Relaxed surfaces of GeSSe (P-1)

Miller indices refer to the conventional cell with roughly a = 6.3 Å, b = 8.4 Å, c = 6.1 Å, alpha = 90.0°, beta = 101.5°, gamma = 90.0°. A slab's termination, or an adsorbate's site, needn't be the most stable one. Unless it was free, the lattice is the bulk crystal's, which may come from another functional.

A (100) slab (8 Ge, 8 S and 8 Se atoms), relaxed in r2SCAN+D4:
24
Lattice="6.1557 0 0 -0.1215 8.3052 0 0 0 23.4134" pbc="T T F"
Se 1.994 1.038 6.895
S 5.076 2.951 7.02
Se 1.874 5.063 7.068
S 4.905 7.432 7.195
Ge 4.156 1.097 7.815
Ge 1.011 2.98 7.795
Ge 2.21 5.308 9.397
Ge 5.209 7.191 9.395
S 4.454 0.854 10.021
Se 1.352 3.223 10.129
S 4.299 5.329 10.182
Se 1.237 7.269 10.267
Se 0.556 1.013 13.146
S 3.65 2.953 13.232
Se 0.442 5.059 13.285
S 3.494 7.428 13.393
Ge 2.74 1.091 14.018
Ge 5.739 2.974 14.017
Ge 0.782 5.302 15.618
Ge 3.793 7.186 15.598
S 3.044 0.85 16.219
Se 6.075 3.219 16.346
S 2.872 5.332 16.394
Se 5.955 7.245 16.518
